Relaxed structures from a DFT study of AlFI adsorbed on Al-terminated Al3Ta(110)

They can include metastable forms and reference structures, such as a clean host or a free molecule. Learned potentials proposed many of the starting structures, and made any amorphous part.

A slab (Al67FITa18), relaxed in rev-vdW-DF2 with the first 48 atoms held:
87
Lattice="10.8783 0 0 -2.7196 12.8247 0 0 0 25" pbc="T T F"
Al 1.36 2.138 6
Al 4.079 2.138 6
Al 6.799 2.138 6
Al 9.518 2.138 6
Al -1.36 6.412 6
Al 1.36 6.412 6
Al 4.079 6.412 6
Al 6.799 6.412 6
Al -1.36 10.687 6
Al 1.36 10.687 6
Al 4.079 10.687 6
Al 6.799 10.687 6
Al 0 0 7.36
Ta 2.72 0 7.36
Al 5.439 0 7.36
Ta 8.159 0 7.36
Ta 0 4.275 7.36
Al 2.72 4.275 7.36
Ta 5.439 4.275 7.36
Al 8.159 4.275 7.36
Al 0 8.55 7.36
Ta 2.72 8.55 7.36
Al 5.439 8.55 7.36
Ta 8.159 8.55 7.36
Al 1.36 2.138 8.72
Al 4.079 2.138 8.72
Al 6.799 2.138 8.72
Al 9.518 2.138 8.72
Al -1.36 6.412 8.72
Al 1.36 6.412 8.72
Al 4.079 6.412 8.72
Al 6.799 6.412 8.72
Al -1.36 10.687 8.72
Al 1.36 10.687 8.72
Al 4.079 10.687 8.72
Al 6.799 10.687 8.72
Ta 0 0 10.079
Al 2.72 0 10.079
Ta 5.439 0 10.079
Al 8.159 0 10.079
Al 0 4.275 10.079
Ta 2.72 4.275 10.079
Al 5.439 4.275 10.079
Ta 8.159 4.275 10.079
Ta 0 8.55 10.079
Al 2.72 8.55 10.079
Ta 5.439 8.55 10.079
Al 8.159 8.55 10.079
Al 1.359 2.141 11.394
Al 4.081 2.137 11.412
Al 6.8 2.133 11.402
Al 9.52 2.132 11.428
Al -1.36 6.409 11.413
Al 1.361 6.419 11.401
Al 4.082 6.417 11.413
Al 6.8 6.414 11.416
Al -1.362 10.686 11.417
Al 1.36 10.686 11.412
Al 4.078 10.686 11.413
Al 6.798 10.688 11.415
Ta 8.149 0.004 12.796
Ta 0.008 4.272 12.805
Ta 5.443 4.277 12.782
Ta 2.725 8.555 12.788
Ta 8.157 8.553 12.785
Ta -0.001 12.821 12.781
Al 10.872 0.007 13.029
Al 8.151 4.246 12.97
Al 2.742 4.291 12.974
Al 0.002 8.561 13.023
Al 5.444 8.553 13.012
Al 2.709 12.816 13
Al 1.41 2.105 14.001
Al 6.757 2.121 14.027
Al 1.394 6.451 14.045
Al 9.492 6.456 14.046
Al 4.083 2.14 14.054
Al 9.449 2.078 14.146
Al 4.096 6.418 14.054
Al 6.797 6.406 14.06
Al -1.362 10.69 14.056
Al 1.359 10.685 14.056
Al 4.081 10.692 14.052
Al 6.799 10.693 14.057
Al -0.119 4.166 15.414
F 9.667 2.817 15.957
I 0.946 5.226 17.449

A slab (Al67FITa18), relaxed in rev-vdW-DF2 with the first 48 atoms held:
87
Lattice="10.8783 0 0 -2.7196 12.8247 0 0 0 25" pbc="T T F"
Al 1.36 2.138 6
Al 4.079 2.138 6
Al 6.799 2.138 6
Al 9.518 2.138 6
Al -1.36 6.412 6
Al 1.36 6.412 6
Al 4.079 6.412 6
Al 6.799 6.412 6
Al -1.36 10.687 6
Al 1.36 10.687 6
Al 4.079 10.687 6
Al 6.799 10.687 6
Al 0 0 7.36
Ta 2.72 0 7.36
Al 5.439 0 7.36
Ta 8.159 0 7.36
Ta 0 4.275 7.36
Al 2.72 4.275 7.36
Ta 5.439 4.275 7.36
Al 8.159 4.275 7.36
Al 0 8.55 7.36
Ta 2.72 8.55 7.36
Al 5.439 8.55 7.36
Ta 8.159 8.55 7.36
Al 1.36 2.138 8.72
Al 4.079 2.138 8.72
Al 6.799 2.138 8.72
Al 9.518 2.138 8.72
Al -1.36 6.412 8.72
Al 1.36 6.412 8.72
Al 4.079 6.412 8.72
Al 6.799 6.412 8.72
Al -1.36 10.687 8.72
Al 1.36 10.687 8.72
Al 4.079 10.687 8.72
Al 6.799 10.687 8.72
Ta 0 0 10.079
Al 2.72 0 10.079
Ta 5.439 0 10.079
Al 8.159 0 10.079
Al 0 4.275 10.079
Ta 2.72 4.275 10.079
Al 5.439 4.275 10.079
Ta 8.159 4.275 10.079
Ta 0 8.55 10.079
Al 2.72 8.55 10.079
Ta 5.439 8.55 10.079
Al 8.159 8.55 10.079
Al 1.357 2.134 11.413
Al 4.079 2.131 11.402
Al 6.799 2.14 11.413
Al 9.518 2.136 11.416
Al -1.361 6.417 11.402
Al 1.358 6.413 11.412
Al 4.08 6.409 11.394
Al 6.797 6.418 11.427
Al -1.359 10.688 11.413
Al 1.359 10.688 11.412
Al 4.081 10.688 11.417
Al 6.8 10.686 11.415
Ta -0.004 4.273 12.782
Ta 5.431 4.278 12.806
Ta 8.168 8.546 12.796
Ta 2.721 8.553 12.781
Ta -0.005 12.82 12.788
Ta 5.441 12.822 12.785
Al 2.697 4.259 12.974
Al 8.167 4.305 12.97
Al 5.445 8.543 13.03
Al 0.01 8.559 13
Al 2.718 12.814 13.023
Al 8.155 12.822 13.012
Al 4.045 2.099 14.045
Al 6.826 2.094 14.045
Al -1.318 6.429 14.028
Al 4.029 6.445 14
Al 1.344 2.132 14.054
Al 9.522 2.144 14.06
Al 1.356 6.41 14.055
Al 6.869 6.471 14.144
Al -1.361 10.683 14.052
Al 1.361 10.689 14.056
Al 4.082 10.685 14.057
Al 6.799 10.682 14.057
Al 5.556 4.386 15.415
F 6.649 5.735 15.957
I 4.488 3.328 17.449

A slab (Al67FITa18), relaxed in rev-vdW-DF2 with the first 48 atoms held:
87
Lattice="10.8783 0 0 -2.7196 12.8247 0 0 0 25" pbc="T T F"
Al 1.36 2.138 6
Al 4.079 2.138 6
Al 6.799 2.138 6
Al 9.518 2.138 6
Al -1.36 6.412 6
Al 1.36 6.412 6
Al 4.079 6.412 6
Al 6.799 6.412 6
Al -1.36 10.687 6
Al 1.36 10.687 6
Al 4.079 10.687 6
Al 6.799 10.687 6
Al 0 0 7.36
Ta 2.72 0 7.36
Al 5.439 0 7.36
Ta 8.159 0 7.36
Ta 0 4.275 7.36
Al 2.72 4.275 7.36
Ta 5.439 4.275 7.36
Al 8.159 4.275 7.36
Al 0 8.55 7.36
Ta 2.72 8.55 7.36
Al 5.439 8.55 7.36
Ta 8.159 8.55 7.36
Al 1.36 2.138 8.72
Al 4.079 2.138 8.72
Al 6.799 2.138 8.72
Al 9.518 2.138 8.72
Al -1.36 6.412 8.72
Al 1.36 6.412 8.72
Al 4.079 6.412 8.72
Al 6.799 6.412 8.72
Al -1.36 10.687 8.72
Al 1.36 10.687 8.72
Al 4.079 10.687 8.72
Al 6.799 10.687 8.72
Ta 0 0 10.079
Al 2.72 0 10.079
Ta 5.439 0 10.079
Al 8.159 0 10.079
Al 0 4.275 10.079
Ta 2.72 4.275 10.079
Al 5.439 4.275 10.079
Ta 8.159 4.275 10.079
Ta 0 8.55 10.079
Al 2.72 8.55 10.079
Ta 5.439 8.55 10.079
Al 8.159 8.55 10.079
Al 1.361 2.132 11.414
Al 4.077 2.134 11.404
Al 6.796 2.136 11.413
Al 9.52 2.141 11.401
Al -1.361 6.418 11.397
Al 1.359 6.409 11.411
Al 4.079 6.412 11.417
Al 6.797 6.415 11.413
Al -1.36 10.689 11.415
Al 1.363 10.689 11.413
Al 4.08 10.685 11.41
Al 6.797 10.685 11.413
Ta 2.729 0.005 12.779
Ta -0.007 4.27 12.829
Ta 5.436 4.273 12.783
Ta 2.72 8.556 12.786
Ta 8.153 8.552 12.786
Ta 5.439 12.816 12.784
Al 2.727 4.252 12.992
Al 8.137 4.288 12.976
Al -0.001 8.568 13.018
Al 5.435 8.552 13.008
Al -2.711 12.821 13.021
Al 2.726 12.816 13
Al 4.107 2.121 14.031
Al 9.477 2.085 14.016
Al 1.39 6.456 14.038
Al 9.476 6.468 14.031
Al 1.407 2.083 14.114
Al 6.794 2.136 14.058
Al 4.08 6.409 14.061
Al 6.776 6.418 14.051
Al -1.357 10.694 14.06
Al 1.356 10.696 14.053
Al 4.078 10.686 14.051
Al 6.802 10.687 14.054
Al -0.108 4.276 15.457
F -1.067 5.194 16.513
I 1.294 2.652 16.994

A slab (Al67FITa18), relaxed in rev-vdW-DF2 with the first 48 atoms held:
87
Lattice="10.8783 0 0 -2.7196 12.8247 0 0 0 25" pbc="T T F"
Al 1.36 2.138 6
Al 4.079 2.138 6
Al 6.799 2.138 6
Al 9.518 2.138 6
Al -1.36 6.412 6
Al 1.36 6.412 6
Al 4.079 6.412 6
Al 6.799 6.412 6
Al -1.36 10.687 6
Al 1.36 10.687 6
Al 4.079 10.687 6
Al 6.799 10.687 6
Al 0 0 7.36
Ta 2.72 0 7.36
Al 5.439 0 7.36
Ta 8.159 0 7.36
Ta 0 4.275 7.36
Al 2.72 4.275 7.36
Ta 5.439 4.275 7.36
Al 8.159 4.275 7.36
Al 0 8.55 7.36
Ta 2.72 8.55 7.36
Al 5.439 8.55 7.36
Ta 8.159 8.55 7.36
Al 1.36 2.138 8.72
Al 4.079 2.138 8.72
Al 6.799 2.138 8.72
Al 9.518 2.138 8.72
Al -1.36 6.412 8.72
Al 1.36 6.412 8.72
Al 4.079 6.412 8.72
Al 6.799 6.412 8.72
Al -1.36 10.687 8.72
Al 1.36 10.687 8.72
Al 4.079 10.687 8.72
Al 6.799 10.687 8.72
Ta 0 0 10.079
Al 2.72 0 10.079
Ta 5.439 0 10.079
Al 8.159 0 10.079
Al 0 4.275 10.079
Ta 2.72 4.275 10.079
Al 5.439 4.275 10.079
Ta 8.159 4.275 10.079
Ta 0 8.55 10.079
Al 2.72 8.55 10.079
Ta 5.439 8.55 10.079
Al 8.159 8.55 10.079
Al 1.361 2.138 11.414
Al 4.08 2.138 11.411
Al 6.798 2.138 11.411
Al 9.519 2.138 11.418
Al -1.359 6.417 11.411
Al 1.358 6.412 11.416
Al 4.077 6.409 11.412
Al 6.799 6.407 11.399
Al -1.36 10.693 11.414
Al 1.359 10.691 11.404
Al 4.078 10.689 11.414
Al 6.799 10.683 11.402
Ta 2.73 -0.001 12.781
Ta 8.158 0.004 12.781
Ta 0.001 4.272 12.785
Ta 5.433 4.27 12.788
Ta 2.716 8.551 12.784
Ta 8.152 8.555 12.825
Al 0.006 0.004 13.021
Al 5.447 0.008 13.001
Al 2.714 4.271 13.01
Al 8.159 4.26 13.017
Al 5.418 8.535 12.976
Al 0.008 8.574 12.989
Al 4.076 2.131 14.05
Al -1.33 6.371 14.038
Al 6.753 6.356 14.036
Al 1.386 10.704 14.032
Al 6.758 10.736 14.018
Al 1.362 2.131 14.057
Al 6.799 2.139 14.055
Al 9.521 2.136 14.059
Al 1.362 6.417 14.06
Al 4.056 6.405 14.05
Al -1.313 10.742 14.111
Al 4.073 10.687 14.059
Al 8.051 8.541 15.45
F 7.086 7.596 16.481
I -1.428 10.141 17.004
